Relaxed structures: P3121 Se(10-10) on R3m InSe(0001)

7 cells of Se(10-10) on 11 of InSe(0001), with [1-216] along [41-50]; the film is strained by +4.6% and −2.9% in the plane and +0.8% along its normal. The learned potential PET-MAD placed the film on the substrate, for up to three pairs of terminations. DFT then relaxed up to 6 Å on each side of the interface, with the rest of the substrate held and the rest of the film rigid, and the same atoms of each slab alone.

The interface (In66Se192), relaxed in r2SCAN+rVV10:
258
Lattice="-2.011 10.4495 0 -14.077 -3.4832 0 0 0 60.48" pbc="T T F"
Se -14.072 -3.477 7.231
Se -12.061 0.006 7.231
Se -8.039 0.006 7.231
Se -4.017 0.006 7.231
Se -14.072 3.489 7.231
Se -10.05 3.489 7.231
Se -6.028 3.489 7.231
Se -2.006 3.489 7.231
Se -12.061 6.972 7.231
Se -8.039 6.972 7.231
Se -4.017 6.972 7.231
In -14.072 -1.155 8.504
In -10.05 -1.155 8.504
In -6.028 -1.155 8.504
In -12.061 2.328 8.504
In -8.039 2.328 8.504
In -4.017 2.328 8.504
In -14.072 5.812 8.504
In -10.05 5.812 8.504
In -6.028 5.812 8.504
In -2.006 5.812 8.504
In -4.017 9.295 8.504
In -14.077 -1.161 11.3
In -10.055 -1.161 11.3
In -6.033 -1.161 11.3
In -12.066 2.322 11.3
In -8.044 2.322 11.3
In -4.022 2.322 11.3
In -14.077 5.805 11.3
In -10.055 5.805 11.3
In -6.033 5.805 11.3
In -2.011 5.805 11.3
In -4.022 9.288 11.3
Se -12.066 0 12.57
Se -8.044 0 12.57
Se -4.022 0 12.57
Se 0 0 12.57
Se -14.077 3.483 12.57
Se -10.055 3.483 12.57
Se -6.033 3.483 12.57
Se -2.011 3.483 12.57
Se -12.066 6.966 12.57
Se -8.044 6.966 12.57
Se -4.022 6.966 12.57
Se -14.077 -1.161 15.674
Se -10.055 -1.161 15.674
Se -6.033 -1.161 15.674
Se -12.066 2.322 15.674
Se -8.044 2.322 15.674
Se -4.022 2.322 15.674
Se -14.077 5.805 15.674
Se -10.055 5.805 15.674
Se -6.033 5.805 15.674
Se -2.011 5.805 15.674
Se -4.022 9.288 15.674
In -12.066 -2.322 16.944
In -14.077 1.161 16.944
In -10.055 1.161 16.944
In -6.033 1.161 16.944
In -2.011 1.161 16.944
In -12.066 4.644 16.944
In -8.044 4.644 16.944
In -4.022 4.644 16.944
In -10.055 8.127 16.944
In -6.033 8.127 16.944
In -2.011 8.127 16.944
In -12.066 -2.322 19.732
In -14.077 1.161 19.732
In -10.055 1.161 19.732
In -6.033 1.161 19.732
In -2.011 1.161 19.732
In -12.066 4.644 19.732
In -8.044 4.644 19.732
In -4.022 4.644 19.732
In -10.055 8.127 19.732
In -6.033 8.127 19.732
In -2.011 8.127 19.732
Se -14.077 -1.161 21.003
Se -10.055 -1.161 21.003
Se -6.033 -1.161 21.003
Se -12.066 2.322 21.003
Se -8.044 2.322 21.003
Se -4.022 2.322 21.003
Se -14.077 5.805 21.003
Se -10.055 5.805 21.003
Se -6.033 5.805 21.003
Se -2.011 5.805 21.003
Se -4.022 9.288 21.003
Se -12.066 -2.322 24.107
Se -14.077 1.161 24.107
Se -10.055 1.161 24.107
Se -6.033 1.161 24.107
Se -2.011 1.161 24.107
Se -12.066 4.644 24.107
Se -8.044 4.644 24.107
Se -4.022 4.644 24.107
Se -10.055 8.127 24.107
Se -6.033 8.127 24.107
Se -2.011 8.127 24.107
In -12.065 -0.001 25.382
In -8.048 -0.003 25.382
In -4.016 0.004 25.352
In -14.076 3.481 25.375
In -10.055 3.482 25.384
In -6.032 3.487 25.359
In -2.012 3.481 25.373
In -12.066 6.967 25.384
In -8.049 6.965 25.374
In -4.02 6.968 25.364
In -2.012 10.448 25.375
In -3.99 0.029 28.115
In -6.03 3.503 28.131
In -4.01 6.979 28.14
In -12.068 -0.011 28.179
In -8.057 -0.015 28.18
In -14.078 3.464 28.163
In -10.054 3.477 28.186
In -2.01 3.476 28.159
In -12.068 6.966 28.183
In -8.072 6.963 28.164
In -2.014 10.439 28.163
Se -12.081 -2.338 29.445
Se -14.089 1.142 29.44
Se -6.008 1.172 29.366
Se -2.005 1.16 29.444
Se -12.074 4.637 29.444
Se -8.024 4.638 29.438
Se -4.028 4.663 29.405
Se -2.006 8.113 29.433
Se -6.041 8.159 29.359
Se -10.059 1.156 29.467
Se -10.059 8.12 29.478
Se -10.296 -1.089 32.524
Se -2.973 3.733 32.535
Se -9.739 5.22 32.473
Se -2.252 10.21 32.533
Se -6.893 1.183 32.624
Se -13.241 2.867 32.624
Se -5.789 7.704 32.664
Se -12.498 -0.662 33.254
Se -5.122 4.228 33.362
Se -11.793 5.855 33.426
Se -1.364 6.776 33.362
Se -7.983 8.2 33.374
Se -2.337 0.297 33.451
Se -8.973 1.828 33.516
Se -8.593 4.082 34.206
Se -15.237 5.501 34.232
Se -5.77 -0.055 34.308
Se -12.318 1.475 34.289
Se -1.95 2.5 34.267
Se -11.38 8.049 34.252
Se -4.829 6.373 34.363
Se -12.18 -2.349 36.336
Se -8.443 0.148 36.344
Se -4.715 2.612 36.322
Se -11.327 4.113 36.331
Se -0.989 5.109 36.343
Se -7.568 6.617 36.339
Se -3.875 9.07 36.328
Se -14.342 -1.875 37.185
Se -4.016 -0.881 37.201
Se -10.611 0.615 37.201
Se -6.881 3.111 37.161
Se -13.491 4.599 37.178
Se -3.141 5.581 37.226
Se -9.741 7.088 37.177
Se -7.441 -1.168 38.052
Se -14.048 0.325 38.052
Se -3.706 1.32 38.052
Se -10.313 2.813 38.052
Se -6.579 5.301 38.052
Se -13.186 6.793 38.052
Se -2.844 7.788 38.052
Se -10.258 -1.09 40.083
Se -6.523 1.398 40.083
Se -13.131 2.891 40.083
Se -2.789 3.886 40.083
Se -9.396 5.379 40.083
Se -16.004 6.872 40.083
Se -5.662 7.867 40.083
Se -12.41 -0.612 40.932
Se -2.067 0.383 40.932
Se -8.675 1.876 40.932
Se -15.282 3.369 40.932
Se -4.94 4.364 40.932
Se -11.548 5.857 40.932
Se -7.813 8.345 40.932
Se -5.573 0.076 41.816
Se -12.181 1.569 41.816
Se -1.838 2.564 41.816
Se -8.446 4.057 41.816
Se -15.054 5.549 41.816
Se -4.711 6.545 41.816
Se -11.319 8.037 41.816
Se -12.126 -2.334 43.848
Se -8.391 0.154 43.848
Se -14.998 1.647 43.848
Se -4.656 2.642 43.848
Se -11.264 4.135 43.848
Se -7.529 6.623 43.848
Se -3.794 9.111 43.848
Se -14.277 -1.856 44.697
Se -3.935 -0.861 44.697
Se -10.542 0.632 44.697
Se -6.808 3.12 44.697
Se -13.415 4.613 44.697
Se -3.073 5.608 44.697
Se -9.68 7.101 44.697
Se -7.441 -1.168 45.582
Se -14.048 0.325 45.582
Se -3.706 1.32 45.582
Se -10.313 2.813 45.582
Se -6.579 5.301 45.582
Se -13.186 6.793 45.582
Se -2.844 7.788 45.582
Se -10.258 -1.09 47.613
Se -6.523 1.398 47.613
Se -13.131 2.891 47.613
Se -2.789 3.886 47.613
Se -9.396 5.379 47.613
Se -16.004 6.872 47.613
Se -5.662 7.867 47.613
Se -12.41 -0.612 48.462
Se -2.067 0.383 48.462
Se -8.675 1.876 48.462
Se -15.282 3.369 48.462
Se -4.94 4.364 48.462
Se -11.548 5.857 48.462
Se -7.813 8.345 48.462
Se -5.547 0.082 49.321
Se -12.154 1.575 49.321
Se -1.812 2.57 49.321
Se -8.42 4.063 49.321
Se -15.027 5.556 49.321
Se -4.685 6.551 49.321
Se -11.293 8.044 49.321
Se -12.056 -2.245 51.487
Se -8.321 0.243 51.487
Se -14.929 1.736 51.487
Se -4.587 2.731 51.487
Se -11.194 4.224 51.487
Se -7.459 6.712 51.487
Se -3.725 9.2 51.487
Se -14.171 -1.76 52.42
Se -3.829 -0.764 52.42
Se -10.436 0.728 52.42
Se -6.701 3.216 52.42
Se -13.309 4.709 52.42
Se -2.967 5.704 52.42
Se -9.574 7.197 52.42
Se -7.337 -1.056 53.198
Se -13.945 0.437 53.198
Se -3.603 1.432 53.198
Se -10.21 2.925 53.198
Se -6.475 5.413 53.198
Se -13.083 6.906 53.198
Se -2.741 7.901 53.198

The strained slab of P3121 Se(10-10) alone (Se126), relaxed in r2SCAN+rVV10:
126
Lattice="-2.011 10.4495 0 -14.077 -3.4832 0 0 0 34.56" pbc="T T F"
Se -10.432 -1.212 6.942
Se -6.7 1.275 6.943
Se -13.305 2.768 6.943
Se -2.963 3.764 6.942
Se -9.572 5.256 6.942
Se -5.835 7.745 6.943
Se -2.103 10.232 6.942
Se -12.56 -0.691 7.79
Se -2.22 0.306 7.791
Se -8.828 1.799 7.791
Se -5.091 4.287 7.79
Se -11.7 5.78 7.791
Se -1.357 6.774 7.791
Se -7.964 8.267 7.79
Se -5.677 0.018 8.658
Se -12.284 1.51 8.658
Se -1.941 2.507 8.657
Se -8.55 4 8.658
Se -15.157 5.492 8.657
Se -4.814 6.487 8.658
Se -11.421 7.981 8.658
Se -12.181 -2.34 10.789
Se -8.446 0.149 10.789
Se -15.053 1.642 10.789
Se -4.711 2.637 10.789
Se -11.319 4.129 10.789
Se -7.584 6.618 10.789
Se -3.849 9.106 10.789
Se -14.342 -1.853 11.634
Se -3.999 -0.858 11.634
Se -10.608 0.635 11.634
Se -6.872 3.123 11.634
Se -13.48 4.616 11.634
Se -3.137 5.611 11.634
Se -9.745 7.104 11.634
Se -7.445 -1.15 12.514
Se -14.052 0.343 12.514
Se -3.71 1.338 12.514
Se -10.318 2.831 12.514
Se -6.583 5.319 12.514
Se -13.191 6.812 12.514
Se -2.848 7.807 12.514
Se -10.262 -1.072 14.545
Se -6.528 1.416 14.545
Se -13.135 2.909 14.545
Se -2.793 3.904 14.545
Se -9.401 5.397 14.545
Se -16.008 6.89 14.545
Se -5.666 7.885 14.545
Se -12.414 -0.594 15.394
Se -2.072 0.402 15.394
Se -8.679 1.894 15.394
Se -15.287 3.387 15.394
Se -4.944 4.382 15.394
Se -11.552 5.875 15.394
Se -7.817 8.363 15.394
Se -5.577 0.094 16.279
Se -12.185 1.587 16.279
Se -1.843 2.582 16.279
Se -8.45 4.075 16.279
Se -15.058 5.568 16.279
Se -4.716 6.563 16.279
Se -11.323 8.056 16.279
Se -12.13 -2.316 18.31
Se -8.395 0.172 18.31
Se -15.003 1.665 18.31
Se -4.66 2.66 18.31
Se -11.268 4.153 18.31
Se -7.533 6.641 18.31
Se -3.799 9.129 18.31
Se -14.281 -1.838 19.159
Se -3.939 -0.842 19.159
Se -10.546 0.65 19.159
Se -6.812 3.138 19.159
Se -13.419 4.631 19.159
Se -3.077 5.626 19.159
Se -9.685 7.119 19.159
Se -7.445 -1.15 20.044
Se -14.052 0.343 20.044
Se -3.71 1.338 20.044
Se -10.318 2.831 20.044
Se -6.583 5.319 20.044
Se -13.191 6.812 20.044
Se -2.848 7.807 20.044
Se -10.262 -1.072 22.075
Se -6.528 1.416 22.075
Se -13.135 2.909 22.075
Se -2.793 3.904 22.075
Se -9.401 5.397 22.075
Se -16.008 6.89 22.075
Se -5.666 7.885 22.075
Se -12.414 -0.594 22.924
Se -2.072 0.402 22.924
Se -8.679 1.894 22.924
Se -15.287 3.387 22.924
Se -4.944 4.382 22.924
Se -11.552 5.875 22.924
Se -7.817 8.363 22.924
Se -5.551 0.101 23.782
Se -12.159 1.593 23.782
Se -1.816 2.589 23.782
Se -8.424 4.082 23.782
Se -15.031 5.574 23.782
Se -4.689 6.569 23.782
Se -11.297 8.062 23.782
Se -12.06 -2.227 25.949
Se -8.326 0.261 25.949
Se -14.933 1.754 25.949
Se -4.591 2.749 25.949
Se -11.198 4.242 25.949
Se -7.464 6.73 25.949
Se -3.729 9.218 25.949
Se -14.175 -1.741 26.882
Se -3.833 -0.746 26.882
Se -10.441 0.747 26.882
Se -6.706 3.235 26.882
Se -13.313 4.727 26.882
Se -2.971 5.723 26.882
Se -9.579 7.215 26.882
Se -7.341 -1.038 27.66
Se -13.949 0.455 27.66
Se -3.607 1.45 27.66
Se -10.214 2.943 27.66
Se -6.48 5.431 27.66
Se -13.087 6.924 27.66
Se -2.745 7.919 27.66
